Relaxed surfaces of Rh9Mn4Mg12Pd8Ca2 (P-3m1)

Miller indices refer to the conventional cell with roughly a = 4.4 Å, c = 35.0 Å. A slab's termination, or an adsorbate's site, needn't be the most stable one. Unless it was free, the lattice is the bulk crystal's, which may come from another functional.

A (0001) slab (2 Ca, 12 Mg, 4 Mn, 8 Pd and 9 Rh atoms), relaxed in r2SCAN:
35
Lattice="4.3807 0 0 -2.1903 3.7938 0 0 0 46.3416" pbc="T T F"
Ca 0 2.529 7.514
Pd 2.19 1.265 8.946
Mg 0 0 9.783
Pd 0 2.529 10.628
Mg 2.19 1.265 11.633
Rh 0 0 12.46
Mg 0 2.529 13.388
Pd 2.19 1.265 14.296
Mg 0 0 15.189
Rh 0 2.529 16.101
Mg 2.19 1.265 16.995
Pd 0 0 17.903
Mg 0 2.529 18.812
Rh 2.19 1.265 19.727
Mn 0 0 20.582
Rh 0 2.529 21.46
Mn 2.19 1.265 22.298
Rh 0 0 23.171
Mn 0 2.529 24.043
Rh 2.19 1.265 24.882
Mn 0 0 25.759
Rh 0 2.529 26.614
Mg 2.19 1.265 27.53
Pd 0 0 28.439
Mg 0 2.529 29.347
Rh 2.19 1.265 30.241
Mg 0 0 31.153
Pd 0 2.529 32.046
Mg 2.19 1.265 32.954
Rh 0 0 33.882
Mg 0 2.529 34.709
Pd 2.19 1.265 35.714
Mg 0 0 36.558
Pd 0 2.529 37.396
Ca 2.19 1.265 38.829
